Relaxed structures: Cmcm HfGe2(010) on Fm-3m CdF2(111)

5 cells of HfGe2(010) on 6 of CdF2(111), with [001] along [10-1]; the film is strained by +4.6% and +1.9% in the plane and −2.4% along its normal. The learned potential PET-MAD placed the film on the substrate, for up to three pairs of terminations. DFT then relaxed up to 6 Å on each side of the interface, with the rest of the substrate held and the rest of the film rigid, and the same atoms of each slab alone.

The interface (36 Cd, 72 F, 40 Ge and 20 Hf atoms), relaxed in r2SCAN+rVV10:
168
Lattice="3.8031 0 0 0 19.7617 0 0 0 46.08" pbc="T T F"
F 0.002 0.004 7.097
F 1.903 3.297 7.097
F 0.002 6.591 7.097
F 1.903 9.885 7.097
F 0.002 13.178 7.097
F 1.903 16.472 7.097
Cd 1.905 1.1 7.875
Cd 0.004 4.394 7.875
Cd 1.905 7.687 7.875
Cd 0.004 10.981 7.875
Cd 1.905 14.275 7.875
Cd 0.004 17.568 7.875
F 0.002 2.197 8.671
F 1.904 5.491 8.671
F 0.002 8.784 8.671
F 1.904 12.078 8.671
F 0.002 15.372 8.671
F 1.904 18.665 8.671
F 1.903 1.099 10.214
F 0.001 4.393 10.214
F 1.903 7.686 10.214
F 0.001 10.98 10.214
F 1.903 14.273 10.214
F 0.001 17.567 10.214
Cd 0.001 2.196 10.977
Cd 1.902 5.489 10.977
Cd 0.001 8.783 10.977
Cd 1.902 12.077 10.977
Cd 0.001 15.37 10.977
Cd 1.902 18.664 10.977
F 0 0 11.76
F 1.901 3.293 11.76
F 0 6.587 11.76
F 1.901 9.88 11.76
F 0 13.174 11.76
F 1.901 16.468 11.76
F 0 2.196 13.299
F 1.902 5.489 13.299
F 0 8.783 13.299
F 1.902 12.077 13.299
F 0 15.37 13.299
F 1.902 18.664 13.299
Cd 0 0 14.075
Cd 1.902 3.294 14.075
Cd 0 6.587 14.075
Cd 1.902 9.881 14.075
Cd 0 13.174 14.075
Cd 1.902 16.468 14.075
F 1.902 1.098 14.851
F 0 4.391 14.851
F 1.902 7.685 14.851
F 0 10.979 14.851
F 1.902 14.272 14.851
F 0 17.566 14.851
F 0 0 16.404
F 1.902 3.294 16.404
F 0 6.587 16.404
F 1.902 9.881 16.404
F 0 13.174 16.404
F 1.902 16.468 16.404
Cd 1.902 1.098 17.18
Cd 0 4.391 17.18
Cd 1.902 7.685 17.18
Cd 0 10.979 17.18
Cd 1.902 14.272 17.18
Cd 0 17.566 17.18
F 0 2.196 17.957
F 1.902 5.489 17.957
F 0 8.783 17.957
F 1.902 12.077 17.957
F 0 15.37 17.957
F 1.902 18.664 17.957
F 0.051 4.374 19.533
F 1.886 7.644 19.503
F 3.757 10.955 19.483
F 1.865 14.262 19.531
F 3.786 17.649 19.518
F 1.949 1.073 19.552
Cd 3.758 8.751 20.241
Cd 3.756 15.425 20.187
Cd 0.083 2.161 20.316
Cd 1.926 5.478 20.291
Cd 1.852 11.994 20.261
Cd 1.919 18.712 20.353
F 1.82 9.852 21.02
F 3.752 13.107 20.982
F 1.837 16.538 21.003
F 2.023 3.261 21.066
F 0.003 6.565 21.121
F 0.051 19.759 21.288
F 3.695 15.448 22.439
F 3.654 8.846 22.518
F 0.239 2.275 22.731
F 1.906 5.441 22.663
F 1.798 11.84 22.79
F 2.021 18.556 22.916
Cd 3.696 13.271 23.144
Cd 2.086 3.361 23.344
Cd 1.757 16.391 23.3
Cd 3.768 6.713 23.454
Cd 1.743 9.636 23.452
Cd 0.114 19.7 23.727
F 1.782 14.291 23.926
F 3.592 4.558 24.687
F 3.559 16.737 24.742
F 2.808 1.929 24.89
F 3.599 10.039 24.86
F 3.603 12.631 25.173
Ge 1.643 7.317 25.522
Ge 1.466 19.181 26.407
Hf 3.514 5.518 26.58
Hf 3.533 9.016 26.666
Hf 3.363 1.372 26.782
Hf 3.456 17.186 26.755
Hf 3.503 13.085 27.061
Ge 1.54 3.468 27.226
Ge 1.584 15.16 27.167
Ge 1.623 11.022 27.336
Ge 3.506 7.236 28.711
Ge 3.541 19.131 28.766
Ge 3.488 3.386 29.015
Ge 3.514 11.102 29.119
Ge 3.502 15.192 29.07
Hf 1.616 1.37 29.644
Hf 1.599 5.347 29.653
Hf 1.609 9.111 29.686
Hf 1.602 13.193 29.687
Hf 1.606 17.151 29.653
Ge 3.512 1.323 31.793
Ge 1.611 3.299 31.79
Ge 3.512 5.276 31.793
Ge 1.611 7.252 31.79
Ge 3.512 9.228 31.793
Ge 1.611 11.204 31.79
Ge 3.512 13.18 31.793
Ge 1.611 15.156 31.79
Ge 3.512 17.133 31.793
Ge 1.611 19.109 31.79
Hf 3.513 3.3 33.925
Hf 3.513 7.252 33.925
Hf 3.513 11.204 33.925
Hf 3.513 15.157 33.925
Hf 3.513 19.109 33.925
Ge 1.611 1.323 34.558
Ge 1.611 5.275 34.558
Ge 1.611 9.228 34.558
Ge 1.611 13.18 34.558
Ge 1.611 17.133 34.558
Ge 3.513 1.322 36.484
Ge 3.513 5.274 36.484
Ge 3.513 9.226 36.484
Ge 3.513 13.179 36.484
Ge 3.513 17.131 36.484
Hf 1.611 3.298 36.727
Hf 1.611 7.25 36.727
Hf 1.611 11.203 36.727
Hf 1.611 15.155 36.727
Hf 1.611 19.107 36.727
Ge 1.615 1.332 39.024
Ge 3.512 3.304 38.97
Ge 1.615 5.284 39.024
Ge 3.512 7.256 38.97
Ge 1.615 9.236 39.024
Ge 3.512 11.208 38.97
Ge 1.615 13.189 39.024
Ge 3.512 15.161 38.97
Ge 1.615 17.141 39.024
Ge 3.512 19.113 38.97

The strained slab of Cmcm HfGe2(010) alone (40 Ge and 20 Hf atoms), relaxed in r2SCAN+rVV10:
60
Lattice="3.8031 0 0 0 19.7617 0 0 0 25.6" pbc="T T F"
Ge 1.59 3.263 6.585
Ge 1.59 7.216 6.584
Ge 1.59 11.168 6.585
Ge 1.59 15.12 6.585
Ge 1.59 19.073 6.584
Hf 3.492 1.287 6.79
Hf 3.492 5.239 6.79
Hf 3.492 9.192 6.79
Hf 3.492 13.144 6.79
Hf 3.492 17.096 6.79
Ge 3.492 3.262 8.778
Ge 3.492 7.214 8.778
Ge 3.492 11.167 8.778
Ge 3.492 15.119 8.778
Ge 3.492 19.071 8.778
Hf 1.59 1.285 9.535
Hf 1.59 5.238 9.535
Hf 1.59 9.19 9.535
Hf 1.59 13.143 9.535
Hf 1.59 17.095 9.535
Ge 3.491 1.286 11.669
Ge 1.59 3.262 11.666
Ge 3.491 5.238 11.669
Ge 1.59 7.214 11.666
Ge 3.491 9.191 11.669
Ge 1.59 11.167 11.666
Ge 3.491 13.143 11.669
Ge 1.59 15.119 11.666
Ge 3.491 17.096 11.669
Ge 1.59 19.071 11.666
Hf 3.492 3.262 13.801
Hf 3.492 7.215 13.801
Hf 3.492 11.167 13.801
Hf 3.492 15.119 13.801
Hf 3.492 19.072 13.801
Ge 1.591 1.286 14.434
Ge 1.591 5.238 14.434
Ge 1.591 9.19 14.434
Ge 1.591 13.143 14.434
Ge 1.591 17.095 14.434
Ge 3.492 1.284 16.361
Ge 3.492 5.237 16.361
Ge 3.492 9.189 16.361
Ge 3.492 13.141 16.361
Ge 3.492 17.094 16.361
Hf 1.59 3.26 16.603
Hf 1.59 7.213 16.603
Hf 1.59 11.165 16.603
Hf 1.59 15.117 16.603
Hf 1.59 19.07 16.603
Ge 3.491 3.266 18.846
Ge 3.491 7.218 18.846
Ge 3.491 11.171 18.846
Ge 3.491 15.123 18.846
Ge 3.491 19.076 18.846
Ge 1.594 1.294 18.901
Ge 1.594 5.247 18.901
Ge 1.594 9.199 18.901
Ge 1.594 13.151 18.901
Ge 1.594 17.104 18.901

The interface (36 Cd, 72 F, 40 Ge and 20 Hf atoms), relaxed in r2SCAN+rVV10:
168
Lattice="3.8031 0 0 0 19.7617 0 0 0 44.8" pbc="T T F"
F 0.002 0.004 6.506
F 1.903 3.297 6.506
F 0.002 6.591 6.506
F 1.903 9.885 6.506
F 0.002 13.178 6.506
F 1.903 16.472 6.506
Cd 1.905 1.1 7.284
Cd 0.004 4.394 7.284
Cd 1.905 7.687 7.284
Cd 0.004 10.981 7.284
Cd 1.905 14.275 7.284
Cd 0.004 17.568 7.284
F 0.002 2.197 8.08
F 1.904 5.491 8.08
F 0.002 8.784 8.08
F 1.904 12.078 8.08
F 0.002 15.372 8.08
F 1.904 18.665 8.08
F 1.903 1.099 9.623
F 0.001 4.393 9.623
F 1.903 7.686 9.623
F 0.001 10.98 9.623
F 1.903 14.273 9.623
F 0.001 17.567 9.623
Cd 0.001 2.196 10.386
Cd 1.902 5.489 10.386
Cd 0.001 8.783 10.386
Cd 1.902 12.077 10.386
Cd 0.001 15.37 10.386
Cd 1.902 18.664 10.386
F 0 0 11.168
F 1.901 3.293 11.168
F 0 6.587 11.168
F 1.901 9.88 11.168
F 0 13.174 11.168
F 1.901 16.468 11.168
F 0 2.196 12.707
F 1.902 5.489 12.707
F 0 8.783 12.707
F 1.902 12.077 12.707
F 0 15.37 12.707
F 1.902 18.664 12.707
Cd 0 0 13.484
Cd 1.902 3.294 13.484
Cd 0 6.587 13.484
Cd 1.902 9.881 13.484
Cd 0 13.174 13.484
Cd 1.902 16.468 13.484
F 1.902 1.098 14.26
F 0 4.391 14.26
F 1.902 7.685 14.26
F 0 10.979 14.26
F 1.902 14.272 14.26
F 0 17.566 14.26
F 0 0 15.813
F 1.902 3.294 15.813
F 0 6.587 15.813
F 1.902 9.881 15.813
F 0 13.174 15.813
F 1.902 16.468 15.813
Cd 1.902 1.098 16.589
Cd 0 4.391 16.589
Cd 1.902 7.685 16.589
Cd 0 10.979 16.589
Cd 1.902 14.272 16.589
Cd 0 17.566 16.589
F 0 2.196 17.365
F 1.902 5.489 17.365
F 0 8.783 17.365
F 1.902 12.077 17.365
F 0 15.37 17.365
F 1.902 18.664 17.365
F 1.902 1.059 18.948
F 3.802 4.368 18.895
F 1.901 7.654 18.881
F 0.001 10.999 18.924
F 1.901 14.262 18.911
F 3.802 17.563 18.916
Cd 0 2.189 19.68
Cd 1.9 5.473 19.677
Cd 3.802 8.747 19.655
Cd 1.902 12.079 19.664
Cd 3.802 15.384 19.721
Cd 1.9 18.608 19.717
F 3.802 6.557 20.425
F 1.9 9.807 20.396
F 1.902 3.298 20.459
F 0 13.241 20.5
F 1.901 16.434 20.467
F 3.801 19.692 20.499
F 1.899 11.926 21.903
F 3.802 2.203 21.954
F 1.9 5.556 21.992
F 3.802 8.687 21.977
F 3.801 15.601 22.129
F 1.898 18.495 22.143
Cd 1.9 9.809 22.712
Cd 3.801 0.045 22.752
Cd 1.9 3.305 22.786
Cd 3.801 6.561 22.781
Cd 3.801 13.05 22.761
Cd 1.9 16.378 22.969
F 1.899 14.096 23.216
F 1.9 1.059 23.387
F 3.802 4.385 23.412
F 3.802 10.87 23.443
F 1.899 7.714 23.658
F 3.797 17.828 24.057
Ge 1.896 3.804 25.84
Ge 1.896 11.843 25.823
Ge 1.895 15.646 25.819
Ge 3.797 1.847 26.031
Ge 3.796 5.889 26.006
Ge 3.796 9.772 26.035
Ge 3.797 13.725 26.025
Ge 3.797 17.776 26.03
Ge 1.894 7.83 26.149
Ge 1.895 19.703 26.119
Hf 3.796 3.897 28.193
Hf 3.796 11.767 28.227
Hf 3.796 15.724 28.153
Hf 3.796 7.812 28.381
Hf 3.796 19.723 28.357
Ge 1.894 9.802 28.621
Ge 1.894 1.94 28.675
Ge 1.894 5.843 28.656
Ge 1.895 13.752 28.674
Ge 1.895 17.706 28.695
Ge 3.796 1.896 30.562
Ge 3.796 5.848 30.562
Ge 3.796 9.8 30.562
Ge 3.796 13.753 30.562
Ge 3.796 17.705 30.562
Hf 1.894 3.872 31.195
Hf 1.894 7.824 31.195
Hf 1.894 11.777 31.195
Hf 1.894 15.729 31.195
Hf 1.894 19.681 31.195
Ge 1.894 1.895 33.328
Ge 3.795 3.872 33.331
Ge 1.894 5.848 33.328
Ge 3.795 7.824 33.331
Ge 1.894 9.8 33.328
Ge 3.795 11.776 33.331
Ge 1.894 13.752 33.328
Ge 3.795 15.729 33.331
Ge 1.894 17.705 33.328
Ge 3.795 19.681 33.331
Hf 3.795 1.89 35.431
Hf 3.795 5.842 35.431
Hf 3.795 9.795 35.431
Hf 3.795 13.747 35.431
Hf 3.795 17.699 35.431
Ge 1.893 3.868 36.15
Ge 1.893 7.82 36.15
Ge 1.893 11.773 36.15
Ge 1.893 15.725 36.15
Ge 1.893 19.677 36.15
Hf 1.89 1.893 38.081
Hf 1.89 5.846 38.081
Hf 1.89 9.798 38.081
Hf 1.89 13.75 38.081
Hf 1.89 17.703 38.081
Ge 3.794 3.869 38.29
Ge 3.794 7.821 38.29
Ge 3.794 11.774 38.29
Ge 3.794 15.726 38.29
Ge 3.794 19.678 38.29

The strained slab of Cmcm HfGe2(010) alone (40 Ge and 20 Hf atoms), relaxed in r2SCAN+rVV10:
60
Lattice="3.8031 0 0 0 19.7617 0 0 0 25.6" pbc="T T F"
Ge 1.889 3.773 6.51
Ge 1.89 7.725 6.509
Ge 1.889 11.677 6.509
Ge 1.889 15.63 6.511
Ge 1.89 19.582 6.509
Ge 3.792 1.798 6.702
Ge 3.792 5.75 6.702
Ge 3.792 9.703 6.703
Ge 3.792 13.655 6.702
Ge 3.792 17.607 6.702
Hf 3.792 3.773 8.92
Hf 3.792 7.725 8.92
Hf 3.792 11.678 8.92
Hf 3.792 15.63 8.92
Hf 3.792 19.582 8.92
Ge 1.891 1.796 9.244
Ge 1.891 5.749 9.244
Ge 1.891 9.701 9.245
Ge 1.89 13.654 9.244
Ge 1.89 17.606 9.244
Ge 3.792 1.796 11.178
Ge 3.792 5.749 11.178
Ge 3.792 9.701 11.178
Ge 3.792 13.653 11.178
Ge 3.792 17.606 11.178
Hf 1.89 3.772 11.812
Hf 1.89 7.725 11.812
Hf 1.89 11.677 11.812
Hf 1.89 15.629 11.812
Hf 1.89 19.582 11.812
Ge 1.89 1.796 13.944
Ge 3.791 3.772 13.947
Ge 1.89 5.748 13.944
Ge 3.791 7.725 13.947
Ge 1.89 9.7 13.944
Ge 3.791 11.677 13.947
Ge 1.89 13.653 13.944
Ge 3.791 15.629 13.947
Ge 1.89 17.605 13.944
Ge 3.791 19.582 13.947
Hf 3.792 1.791 16.047
Hf 3.792 5.743 16.047
Hf 3.792 9.695 16.047
Hf 3.792 13.648 16.047
Hf 3.792 17.6 16.047
Ge 1.889 3.768 16.767
Ge 1.889 7.721 16.767
Ge 1.889 11.673 16.767
Ge 1.889 15.625 16.767
Ge 1.889 19.578 16.767
Hf 1.886 1.794 18.697
Hf 1.886 5.746 18.697
Hf 1.886 9.699 18.697
Hf 1.886 13.651 18.697
Hf 1.886 17.603 18.697
Ge 3.79 3.769 18.907
Ge 3.79 7.722 18.907
Ge 3.79 11.674 18.907
Ge 3.79 15.626 18.907
Ge 3.79 19.579 18.907
